Relaxed structures from a DFT study of Mn substituting for Al at the Σ5 (310)[001] symmetric tilt grain boundary in CsCl-type RuAl

They can include metastable forms and reference structures, such as a clean host or a free molecule. Learned potentials proposed many of the starting structures, and made any amorphous part.

A periodic cell (Al77MnRu78, net moment 3.5 μB), relaxed in r2SCAN with the first 24 atoms held:
156
Lattice="8.9491 0 0 0 9.4332 0 0 0 25.0331" pbc="T T T"
Ru 1.492 8.683 0.612
Ru 4.475 8.683 0.612
Ru 7.458 8.683 0.612
Al 0 4.099 0.861
Al 2.983 4.099 0.861
Al 5.966 4.099 0.861
Ru 1.492 5.923 1.692
Ru 4.475 5.923 1.692
Ru 7.458 5.923 1.692
Al 0 0.98 1.961
Al 2.983 0.98 1.961
Al 5.966 0.98 1.961
Al 0 8.631 23.527
Al 2.983 8.631 23.527
Al 5.966 8.631 23.527
Ru 1.492 3.82 23.87
Ru 4.475 3.82 23.87
Ru 7.458 3.82 23.87
Al 0 1.786 24.472
Al 2.983 1.786 24.472
Al 5.966 1.786 24.472
Ru 0 6.539 24.729
Ru 2.983 6.539 24.729
Ru 5.966 6.539 24.729
Ru 1.491 2.961 2.543
Ru 4.475 2.96 2.543
Ru 7.458 2.961 2.543
Al 0 7.752 2.631
Al 2.983 7.752 2.631
Al 5.966 7.752 2.631
Al 0 4.812 3.621
Al 2.983 4.812 3.621
Al 5.966 4.812 3.621
Ru 1.492 0.105 3.686
Ru 4.475 0.106 3.686
Ru 7.457 0.105 3.686
Al 0.001 2.036 4.536
Al 2.984 2.037 4.536
Al 5.967 2.037 4.536
Ru 1.491 6.721 4.485
Ru 4.474 6.721 4.485
Ru 7.458 6.721 4.485
Ru 1.492 3.879 5.488
Ru 4.475 3.879 5.488
Ru 7.458 3.879 5.487
Al 0 8.559 5.546
Al 2.984 8.558 5.547
Al 5.966 8.558 5.547
Ru 1.494 1.05 6.426
Ru 7.458 1.049 6.427
Ru 4.476 1.05 6.427
Al 0.001 5.802 6.367
Al 2.984 5.802 6.368
Al 5.967 5.802 6.368
Al 0.001 2.898 7.388
Al 2.986 2.899 7.389
Al 5.967 2.899 7.389
Ru 1.493 7.633 7.406
Ru 4.476 7.634 7.407
Ru 7.458 7.633 7.406
Ru 1.493 4.835 8.237
Ru 4.477 4.836 8.238
Ru 7.46 4.835 8.238
Al 0.002 0.128 8.295
Al 2.987 0.127 8.298
Al 5.965 0.127 8.298
Ru 1.494 1.995 9.347
Ru 7.46 1.995 9.347
Al 0.002 6.618 9.296
Al 2.985 6.619 9.296
Al 5.967 6.619 9.296
Ru 4.477 1.999 9.354
Al 0.002 3.954 10.009
Al 2.986 3.959 10.01
Al 5.968 3.959 10.01
Ru 1.494 8.496 10.172
Ru 4.477 8.496 10.18
Ru 7.46 8.496 10.172
Al 0.003 0.821 11.013
Al 2.985 0.82 11.013
Al 5.97 0.82 11.013
Ru 1.492 5.621 11.342
Ru 4.476 5.633 11.345
Ru 7.461 5.621 11.343
Al 0.002 7.669 11.942
Al 2.981 7.666 11.95
Al 5.972 7.666 11.95
Ru 0 2.922 12.216
Ru 3.006 2.919 12.21
Ru 5.944 2.919 12.21
Ru 1.495 0.785 13.123
Ru 4.477 0.755 13.133
Ru 7.459 0.785 13.123
Al 0.002 5.374 13.392
Al 2.982 5.357 13.385
Al 5.971 5.357 13.384
Ru 1.496 3.525 14.212
Ru 4.475 3.517 14.221
Ru 7.455 3.525 14.212
Mn 0.002 8.396 14.406
Al 2.957 8.445 14.473
Al 5.996 8.445 14.473
Al 0.002 1.675 15.124
Al 2.982 1.678 15.146
Al 5.971 1.678 15.145
Ru 1.496 6.447 15.119
Ru 7.457 6.447 15.118
Ru 4.476 6.48 15.07
Al 0.002 4.596 16.154
Al 2.999 4.604 16.155
Al 5.953 4.604 16.155
Ru 1.47 9.318 16.204
Ru 4.476 9.322 16.192
Ru 7.483 9.318 16.204
Ru 1.495 2.692 17.003
Ru 4.476 2.698 17.008
Ru 7.458 2.692 17.003
Al 0.001 7.385 17.066
Al 2.992 7.4 17.068
Al 5.96 7.399 17.068
Ru 1.494 5.545 18.014
Ru 7.458 5.545 18.014
Ru 4.476 5.551 18.017
Al 0.002 0.875 18.081
Al 2.99 0.868 18.07
Al 5.962 0.867 18.07
Al 0.001 3.626 18.889
Al 2.984 3.627 18.89
Al 5.966 3.627 18.89
Ru 1.491 8.384 18.944
Ru 7.459 8.384 18.944
Ru 4.475 8.383 18.953
Ru 1.494 1.802 19.93
Ru 4.475 1.802 19.931
Ru 7.455 1.802 19.93
Al 0.001 6.534 19.913
Al 2.982 6.537 19.912
Al 5.968 6.537 19.912
Ru 1.492 4.602 20.761
Ru 4.475 4.603 20.762
Ru 7.457 4.602 20.762
Al 0 9.314 20.817
Al 2.983 9.313 20.819
Al 5.967 9.313 20.819
Al 0 2.822 21.816
Al 2.983 2.824 21.819
Al 5.966 2.824 21.819
Ru 1.491 7.447 21.869
Ru 4.475 7.446 21.871
Ru 7.458 7.447 21.869
Al 0 5.485 22.532
Al 2.983 5.485 22.532
Al 5.967 5.485 22.532
Ru 1.491 0.951 22.7
Ru 4.475 0.951 22.701
Ru 7.458 0.951 22.7

A periodic cell (Al77MnRu78, net moment 2.7 μB), relaxed in r2SCAN with the first 24 atoms held:
156
Lattice="8.9491 0 0 0 9.4332 0 0 0 25.0331" pbc="T T T"
Ru 1.492 8.683 0.612
Ru 4.475 8.683 0.612
Ru 7.458 8.683 0.612
Al 0 4.099 0.861
Al 2.983 4.099 0.861
Al 5.966 4.099 0.861
Ru 1.492 5.923 1.692
Ru 4.475 5.923 1.692
Ru 7.458 5.923 1.692
Al 0 0.98 1.961
Al 2.983 0.98 1.961
Al 5.966 0.98 1.961
Al 0 8.631 23.527
Al 2.983 8.631 23.527
Al 5.966 8.631 23.527
Ru 1.492 3.82 23.87
Ru 4.475 3.82 23.87
Ru 7.458 3.82 23.87
Al 0 1.786 24.472
Al 2.983 1.786 24.472
Al 5.966 1.786 24.472
Ru 0 6.539 24.729
Ru 2.983 6.539 24.729
Ru 5.966 6.539 24.729
Ru 1.492 2.958 2.541
Ru 4.475 2.959 2.539
Ru 7.458 2.958 2.54
Al 0 7.749 2.636
Al 2.983 7.749 2.634
Al 5.967 7.749 2.634
Al 0 4.81 3.62
Al 2.981 4.812 3.616
Al 5.969 4.812 3.616
Ru 1.493 0.102 3.686
Ru 4.475 0.101 3.685
Ru 7.457 0.102 3.686
Al 0.001 2.029 4.535
Al 2.984 2.03 4.533
Al 5.966 2.03 4.533
Ru 1.492 6.714 4.491
Ru 4.474 6.715 4.488
Ru 7.457 6.714 4.491
Ru 1.493 3.871 5.48
Ru 4.475 3.876 5.473
Ru 7.457 3.871 5.48
Al 0.001 8.549 5.544
Al 2.982 8.549 5.548
Al 5.968 8.548 5.548
Ru 1.495 1.041 6.429
Ru 4.476 1.039 6.424
Ru 7.456 1.041 6.428
Al 0.001 5.785 6.377
Al 2.981 5.787 6.375
Al 5.97 5.787 6.375
Al 0.002 2.895 7.368
Al 3.004 2.899 7.366
Al 5.948 2.899 7.366
Ru 1.491 7.617 7.414
Ru 4.475 7.618 7.404
Ru 7.46 7.617 7.414
Ru 4.476 4.818 8.242
Al 0.002 0.103 8.276
Al 3 0.109 8.29
Al 5.953 0.109 8.29
Ru 1.49 4.804 8.252
Ru 7.462 4.804 8.253
Ru 1.489 1.965 9.309
Ru 7.465 1.965 9.308
Al 0.002 6.588 9.298
Al 2.993 6.599 9.289
Al 5.959 6.599 9.289
Ru 4.477 1.988 9.374
Al 0.002 3.916 10.047
Al 2.983 3.939 10.015
Al 5.97 3.939 10.015
Ru 1.484 8.485 10.163
Ru 4.477 8.492 10.184
Ru 7.469 8.484 10.163
Al 2.96 0.809 11.02
Al 5.995 0.809 11.02
Mn 0.002 0.862 10.977
Ru 1.495 5.631 11.34
Ru 4.476 5.611 11.333
Ru 7.458 5.631 11.341
Al 2.992 7.652 11.949
Al 5.96 7.652 11.948
Al 0.002 7.687 11.96
Ru 3.03 2.905 12.219
Ru 5.921 2.904 12.219
Ru 0.002 2.867 12.271
Ru 4.478 0.724 13.134
Ru 1.466 0.762 13.128
Ru 7.489 0.764 13.128
Al 2.997 5.345 13.376
Al 5.956 5.344 13.376
Al 0.003 5.352 13.375
Ru 1.505 3.527 14.222
Ru 4.476 3.511 14.239
Ru 7.448 3.528 14.222
Al 2.984 8.45 14.479
Al 5.97 8.45 14.479
Al 0.002 8.454 14.484
Ru 1.496 6.477 15.063
Ru 4.477 6.475 15.078
Ru 7.458 6.477 15.063
Al 0.002 1.696 15.166
Al 2.983 1.68 15.152
Al 5.971 1.68 15.153
Al 0.002 4.629 16.143
Al 2.986 4.633 16.152
Al 5.968 4.633 16.152
Ru 1.494 9.334 16.205
Ru 4.477 9.331 16.206
Ru 7.46 9.334 16.205
Ru 1.496 2.723 17.01
Ru 4.476 2.718 17.008
Ru 7.457 2.723 17.01
Al 0.002 7.404 17.057
Al 2.983 7.405 17.061
Al 5.97 7.405 17.061
Ru 1.492 5.564 18.013
Ru 4.476 5.564 18.016
Ru 7.461 5.564 18.013
Al 0.002 0.885 18.067
Al 2.984 0.883 18.068
Al 5.969 0.883 18.068
Al 0.001 3.64 18.891
Al 2.985 3.641 18.892
Al 5.966 3.64 18.892
Ru 1.491 8.393 18.949
Ru 4.475 8.394 18.949
Ru 7.46 8.393 18.949
Ru 1.492 1.81 19.929
Ru 4.475 1.81 19.93
Ru 7.458 1.811 19.929
Al 0.001 6.545 19.913
Al 2.983 6.546 19.913
Al 5.968 6.546 19.913
Ru 1.492 4.61 20.762
Ru 4.475 4.609 20.762
Ru 7.458 4.61 20.762
Al 0 9.32 20.819
Al 2.983 9.319 20.819
Al 5.967 9.319 20.819
Al 0.001 2.827 21.818
Al 2.983 2.827 21.818
Al 5.967 2.827 21.818
Ru 1.492 7.45 21.871
Ru 7.458 7.45 21.871
Ru 4.475 7.45 21.87
Al 0 5.488 22.533
Al 2.983 5.488 22.533
Al 5.966 5.488 22.533
Ru 1.492 0.954 22.7
Ru 4.475 0.953 22.7
Ru 7.458 0.953 22.7

A slab (Al77MnRu78, net moment 6.4 μB), relaxed in r2SCAN with the first 24 atoms held:
156
Lattice="8.9491 0 0 0 9.4332 0 0 0 37.64" pbc="T T F"
Al 0.002 8.624 17.707
Al 2.985 8.624 17.707
Al 5.968 8.624 17.707
Ru 1.493 3.805 18.046
Ru 4.476 3.805 18.046
Ru 7.459 3.805 18.046
Al 0.002 1.776 18.647
Al 2.985 1.776 18.647
Al 5.968 1.776 18.647
Ru 0.002 6.536 18.913
Ru 2.985 6.536 18.913
Ru 5.968 6.536 18.913
Ru 1.493 8.679 19.827
Ru 4.476 8.679 19.827
Ru 7.459 8.679 19.827
Al 0.002 4.094 20.071
Al 2.985 4.094 20.071
Al 5.968 4.094 20.071
Ru 1.493 5.921 20.908
Ru 4.476 5.921 20.908
Ru 7.459 5.921 20.908
Al 0.002 0.979 21.171
Al 2.985 0.979 21.171
Al 5.968 0.979 21.171
Ru 0.003 2.755 6.495
Ru 2.986 2.755 6.495
Ru 5.969 2.755 6.495
Ru 1.496 0.966 7.484
Ru 4.478 0.966 7.484
Ru 7.461 0.966 7.484
Al 0.002 5.384 7.596
Al 2.985 5.384 7.596
Al 5.968 5.383 7.596
Ru 1.494 3.552 8.397
Ru 4.477 3.552 8.397
Ru 7.46 3.552 8.397
Al 0.003 8.408 8.424
Al 2.986 8.408 8.424
Al 5.969 8.408 8.424
Ru 1.495 6.486 9.228
Ru 4.478 6.486 9.228
Ru 7.461 6.486 9.228
Al 0.003 1.701 9.443
Al 2.986 1.701 9.443
Al 5.969 1.701 9.443
Al 0.002 4.644 10.338
Al 2.985 4.644 10.338
Al 5.968 4.644 10.338
Ru 1.494 9.275 10.314
Ru 4.478 9.275 10.314
Ru 7.46 9.275 10.314
Ru 1.494 2.733 11.223
Ru 4.477 2.733 11.223
Ru 7.46 2.733 11.223
Al 0.003 7.4 11.211
Al 2.986 7.4 11.211
Al 5.969 7.4 11.211
Al 0.002 0.842 12.195
Al 2.985 0.842 12.195
Al 5.969 0.842 12.195
Ru 1.494 5.556 12.2
Ru 4.477 5.556 12.2
Ru 7.46 5.556 12.2
Al 0.002 3.638 13.101
Al 2.985 3.638 13.101
Al 5.968 3.638 13.101
Ru 1.494 8.379 13.116
Ru 4.477 8.379 13.116
Ru 7.46 8.379 13.116
Ru 1.493 1.782 14.085
Ru 4.476 1.782 14.085
Ru 7.459 1.782 14.085
Al 0.002 6.535 14.093
Al 2.985 6.535 14.093
Al 5.968 6.535 14.093
Ru 1.493 4.601 14.955
Ru 4.476 4.602 14.955
Ru 7.459 4.601 14.955
Al 0.002 9.305 14.993
Al 2.985 9.305 14.993
Al 5.968 9.305 14.993
Al 0.002 2.809 15.983
Al 2.985 2.809 15.983
Al 5.968 2.809 15.983
Ru 1.493 7.439 16.049
Ru 4.476 7.44 16.048
Ru 7.459 7.439 16.049
Al 0.002 5.479 16.721
Al 2.985 5.479 16.721
Al 5.968 5.479 16.721
Ru 1.494 0.942 16.872
Ru 4.476 0.942 16.872
Ru 7.46 0.942 16.872
Ru 1.493 2.96 21.762
Ru 4.476 2.959 21.756
Ru 7.46 2.96 21.762
Al 0.001 7.743 21.86
Al 2.984 7.744 21.858
Al 5.968 7.744 21.858
Al 0.001 4.818 22.833
Al 2.983 4.816 22.833
Al 5.969 4.816 22.833
Ru 1.492 0.104 22.895
Ru 4.476 0.105 22.891
Ru 7.46 0.104 22.895
Ru 1.492 6.716 23.724
Ru 4.476 6.713 23.718
Ru 7.459 6.716 23.725
Al 0.002 2.026 23.758
Al 2.985 2.025 23.754
Al 5.969 2.024 23.755
Ru 1.493 3.872 24.702
Ru 4.476 3.871 24.691
Ru 7.459 3.872 24.702
Al 2.992 8.562 24.743
Al 5.961 8.562 24.742
Al 0.002 8.561 24.751
Ru 4.476 1.034 25.649
Al 0.002 5.787 25.614
Al 2.985 5.784 25.609
Al 5.969 5.784 25.609
Ru 1.494 1.034 25.653
Ru 7.46 1.034 25.654
Al 0.003 2.908 26.591
Al 2.994 2.896 26.583
Al 5.959 2.896 26.583
Ru 1.487 7.639 26.616
Ru 4.477 7.638 26.608
Ru 7.467 7.639 26.617
Al 0.003 0.086 27.547
Al 2.987 0.09 27.54
Al 5.968 0.09 27.54
Ru 1.489 4.809 27.469
Ru 4.477 4.803 27.453
Ru 7.465 4.808 27.469
Ru 1.496 2.016 28.549
Ru 4.478 2.01 28.547
Ru 7.46 2.016 28.548
Mn 0.003 6.63 28.466
Al 2.987 6.652 28.461
Al 5.968 6.652 28.461
Al 0.003 3.895 29.347
Al 2.997 3.894 29.33
Al 5.958 3.894 29.331
Ru 1.499 8.553 29.483
Ru 4.478 8.56 29.495
Ru 7.456 8.552 29.482
Al 0.002 0.935 30.17
Al 2.988 0.95 30.171
Al 5.967 0.95 30.171
Ru 1.502 5.668 30.329
Ru 4.477 5.673 30.34
Ru 7.454 5.668 30.329
Al 0.003 7.44 31.125
Al 2.99 7.445 31.14
Al 5.965 7.444 31.14

A slab (Al77MnRu78, net moment 4.1 μB), relaxed in r2SCAN with the first 24 atoms held:
156
Lattice="8.9491 0 0 0 9.4332 0 0 0 37.64" pbc="T T F"
Al 0.002 8.624 17.707
Al 2.985 8.624 17.707
Al 5.968 8.624 17.707
Ru 1.493 3.805 18.046
Ru 4.476 3.805 18.046
Ru 7.459 3.805 18.046
Al 0.002 1.776 18.647
Al 2.985 1.776 18.647
Al 5.968 1.776 18.647
Ru 0.002 6.536 18.913
Ru 2.985 6.536 18.913
Ru 5.968 6.536 18.913
Ru 1.493 8.679 19.827
Ru 4.476 8.679 19.827
Ru 7.459 8.679 19.827
Al 0.002 4.094 20.071
Al 2.985 4.094 20.071
Al 5.968 4.094 20.071
Ru 1.493 5.921 20.908
Ru 4.476 5.921 20.908
Ru 7.459 5.921 20.908
Al 0.002 0.979 21.171
Al 2.985 0.979 21.171
Al 5.968 0.979 21.171
Ru 3.01 2.735 6.493
Ru 5.944 2.736 6.493
Ru 0.003 2.754 6.464
Ru 1.468 0.969 7.521
Ru 4.478 0.957 7.478
Ru 7.486 0.969 7.521
Al 0.001 5.386 7.612
Al 2.968 5.396 7.608
Al 5.985 5.396 7.608
Ru 1.481 3.545 8.4
Ru 7.471 3.545 8.4
Ru 4.476 3.571 8.373
Al 0.002 8.403 8.415
Al 2.985 8.404 8.425
Al 5.968 8.404 8.425
Ru 1.494 6.498 9.239
Ru 4.477 6.482 9.231
Ru 7.46 6.498 9.24
Al 2.991 1.711 9.434
Al 5.962 1.711 9.434
Mn 0.002 1.677 9.475
Al 0.002 4.644 10.329
Al 2.98 4.639 10.335
Al 5.973 4.639 10.335
Ru 1.483 9.293 10.312
Ru 4.477 9.273 10.31
Ru 7.47 9.292 10.311
Ru 1.48 2.722 11.216
Ru 4.476 2.736 11.218
Ru 7.473 2.722 11.216
Al 0.002 7.399 11.218
Al 2.998 7.388 11.221
Al 5.955 7.388 11.222
Al 0.002 0.839 12.21
Al 2.994 0.844 12.195
Al 5.959 0.843 12.195
Ru 1.494 5.546 12.198
Ru 4.476 5.547 12.199
Ru 7.458 5.546 12.198
Al 0.002 3.639 13.103
Al 2.994 3.639 13.11
Al 5.958 3.639 13.11
Ru 1.498 8.378 13.108
Ru 4.476 8.379 13.12
Ru 7.455 8.378 13.108
Ru 1.496 1.786 14.081
Ru 4.476 1.782 14.088
Ru 7.456 1.786 14.081
Al 0.002 6.536 14.088
Al 2.986 6.533 14.092
Al 5.966 6.533 14.091
Ru 1.492 4.602 14.956
Ru 4.476 4.604 14.962
Ru 7.46 4.602 14.956
Al 0.002 9.307 14.99
Al 2.984 9.306 14.992
Al 5.969 9.306 14.992
Al 0.002 2.807 15.981
Al 2.985 2.809 15.984
Al 5.968 2.81 15.985
Ru 1.492 7.442 16.044
Ru 7.46 7.442 16.044
Ru 4.476 7.439 16.051
Al 0.001 5.481 16.72
Al 2.981 5.482 16.722
Al 5.971 5.482 16.722
Ru 1.494 0.943 16.871
Ru 4.476 0.942 16.873
Ru 7.459 0.943 16.871
Ru 1.493 2.96 21.758
Ru 4.476 2.96 21.757
Ru 7.46 2.96 21.758
Al 0.001 7.744 21.86
Al 2.985 7.744 21.86
Al 5.967 7.744 21.86
Al 0.002 4.818 22.831
Al 2.985 4.818 22.831
Al 5.968 4.818 22.831
Ru 1.493 0.104 22.896
Ru 4.476 0.104 22.896
Ru 7.459 0.104 22.896
Ru 1.493 6.716 23.721
Ru 4.476 6.716 23.721
Ru 7.459 6.716 23.721
Al 0.002 2.025 23.753
Al 2.985 2.025 23.753
Al 5.968 2.025 23.753
Ru 1.494 3.871 24.693
Ru 4.477 3.871 24.693
Ru 7.46 3.871 24.693
Al 0.002 8.561 24.754
Al 2.985 8.561 24.754
Al 5.968 8.561 24.754
Al 0.003 5.782 25.607
Al 2.986 5.782 25.607
Al 5.969 5.782 25.607
Ru 1.494 1.042 25.653
Ru 4.477 1.042 25.653
Ru 7.46 1.042 25.653
Al 0.003 2.914 26.589
Al 2.986 2.914 26.589
Al 5.969 2.914 26.589
Ru 1.494 7.639 26.612
Ru 4.477 7.639 26.612
Ru 7.46 7.639 26.612
Al 0.004 0.091 27.541
Al 2.987 0.091 27.541
Al 5.97 0.091 27.541
Ru 1.495 4.809 27.464
Ru 4.478 4.81 27.464
Ru 7.461 4.81 27.464
Ru 1.496 2.013 28.548
Ru 4.479 2.013 28.548
Ru 7.462 2.013 28.548
Al 0.003 6.653 28.464
Al 2.986 6.653 28.464
Al 5.969 6.653 28.464
Al 0.003 3.894 29.334
Al 2.986 3.894 29.334
Al 5.97 3.894 29.334
Ru 1.495 8.554 29.495
Ru 4.478 8.554 29.495
Ru 7.462 8.554 29.495
Al 0.003 0.944 30.169
Al 2.986 0.944 30.169
Al 5.969 0.944 30.169
Ru 1.496 5.667 30.341
Ru 4.479 5.667 30.341
Ru 7.462 5.667 30.341
Al 0.003 7.441 31.14
Al 2.986 7.441 31.14
Al 5.969 7.441 31.14

A slab (Al77MnRu78, net moment 6.3 μB), relaxed in r2SCAN with the first 24 atoms held:
156
Lattice="8.9491 0 0 0 9.4332 0 0 0 37.64" pbc="T T F"
Al 0.002 8.624 17.707
Al 2.985 8.624 17.707
Al 5.968 8.624 17.707
Ru 1.493 3.805 18.046
Ru 4.476 3.805 18.046
Ru 7.459 3.805 18.046
Al 0.002 1.776 18.647
Al 2.985 1.776 18.647
Al 5.968 1.776 18.647
Ru 0.002 6.536 18.913
Ru 2.985 6.536 18.913
Ru 5.968 6.536 18.913
Ru 1.493 8.679 19.827
Ru 4.476 8.679 19.827
Ru 7.459 8.679 19.827
Al 0.002 4.094 20.071
Al 2.985 4.094 20.071
Al 5.968 4.094 20.071
Ru 1.493 5.921 20.908
Ru 4.476 5.921 20.908
Ru 7.459 5.921 20.908
Al 0.002 0.979 21.171
Al 2.985 0.979 21.171
Al 5.968 0.979 21.171
Ru 0.003 2.754 6.495
Ru 2.986 2.756 6.495
Ru 5.969 2.754 6.495
Ru 1.496 0.966 7.484
Ru 4.478 0.966 7.484
Ru 7.461 0.966 7.484
Al 0.003 5.383 7.596
Al 2.985 5.384 7.597
Al 5.968 5.383 7.596
Ru 1.494 3.552 8.397
Ru 4.477 3.552 8.397
Ru 7.46 3.552 8.397
Al 0.002 8.408 8.424
Al 2.986 8.408 8.424
Al 5.969 8.408 8.424
Ru 1.494 6.486 9.228
Ru 4.478 6.486 9.228
Ru 7.461 6.485 9.228
Al 0.002 1.701 9.443
Al 2.985 1.701 9.443
Al 5.969 1.701 9.443
Al 0.002 4.644 10.338
Al 2.985 4.644 10.338
Al 5.968 4.644 10.338
Ru 1.494 9.275 10.314
Ru 4.477 9.275 10.314
Ru 7.46 9.275 10.314
Ru 1.494 2.733 11.223
Ru 4.477 2.733 11.223
Ru 7.46 2.733 11.223
Al 0.002 7.4 11.211
Al 2.985 7.4 11.211
Al 5.969 7.4 11.211
Al 0.002 0.842 12.195
Al 2.985 0.842 12.195
Al 5.968 0.842 12.195
Ru 1.494 5.556 12.201
Ru 4.477 5.556 12.2
Ru 7.46 5.556 12.201
Al 0.002 3.637 13.101
Al 2.985 3.637 13.101
Al 5.968 3.637 13.101
Ru 1.494 8.379 13.116
Ru 4.476 8.379 13.116
Ru 7.46 8.379 13.116
Ru 1.493 1.782 14.085
Ru 4.476 1.782 14.085
Ru 7.459 1.782 14.085
Al 0.002 6.535 14.093
Al 2.985 6.535 14.093
Al 5.968 6.535 14.093
Ru 1.493 4.601 14.955
Ru 4.476 4.601 14.955
Ru 7.459 4.601 14.955
Al 0.002 9.305 14.993
Al 2.985 9.305 14.993
Al 5.968 9.305 14.993
Al 0.002 2.809 15.983
Al 2.985 2.809 15.983
Al 5.968 2.809 15.983
Ru 1.493 7.439 16.048
Ru 4.476 7.44 16.048
Ru 7.459 7.439 16.048
Al 0.002 5.479 16.721
Al 2.985 5.479 16.721
Al 5.967 5.479 16.721
Ru 1.494 0.942 16.872
Ru 4.476 0.942 16.872
Ru 7.46 0.942 16.872
Ru 1.493 2.961 21.76
Ru 4.476 2.959 21.756
Ru 7.46 2.96 21.76
Al 0.001 7.741 21.862
Al 2.983 7.743 21.859
Al 5.97 7.743 21.859
Al 0.001 4.817 22.834
Al 2.984 4.819 22.83
Al 5.969 4.818 22.83
Ru 1.492 0.103 22.895
Ru 4.476 0.104 22.894
Ru 7.46 0.103 22.895
Ru 1.492 6.711 23.725
Ru 4.476 6.716 23.717
Ru 7.46 6.712 23.726
Al 0.002 2.028 23.752
Al 2.983 2.026 23.753
Al 5.97 2.026 23.753
Ru 1.495 3.877 24.7
Ru 4.476 3.87 24.686
Ru 7.458 3.877 24.701
Al 2.984 8.561 24.748
Al 5.969 8.561 24.748
Al 0.002 8.558 24.755
Ru 4.477 1.042 25.649
Al 0.003 5.774 25.621
Al 2.995 5.775 25.608
Al 5.958 5.776 25.608
Ru 1.494 1.041 25.651
Ru 7.46 1.041 25.651
Al 0.003 2.915 26.575
Al 2.994 2.922 26.578
Al 5.96 2.922 26.579
Ru 1.499 7.627 26.606
Ru 4.476 7.637 26.6
Ru 7.455 7.627 26.607
Al 0.004 0.079 27.526
Al 2.997 0.076 27.528
Al 5.958 0.075 27.528
Ru 1.484 4.797 27.516
Ru 4.477 4.802 27.481
Ru 7.472 4.796 27.514
Ru 1.501 2.001 28.507
Ru 4.479 2.012 28.546
Ru 7.456 2.002 28.509
Al 0.002 6.675 28.452
Al 3.003 6.665 28.458
Al 5.951 6.666 28.456
Mn 0.004 3.865 29.364
Al 2.973 3.878 29.366
Al 5.981 3.88 29.366
Ru 1.494 8.565 29.486
Ru 4.478 8.561 29.503
Ru 7.462 8.567 29.486
Al 2.979 0.95 30.158
Al 5.974 0.949 30.159
Al 0.005 0.972 30.156
Ru 1.484 5.695 30.316
Ru 4.477 5.67 30.349
Ru 7.471 5.696 30.311
Al 0.001 7.471 31.14
Al 2.987 7.46 31.141
Al 5.97 7.458 31.141
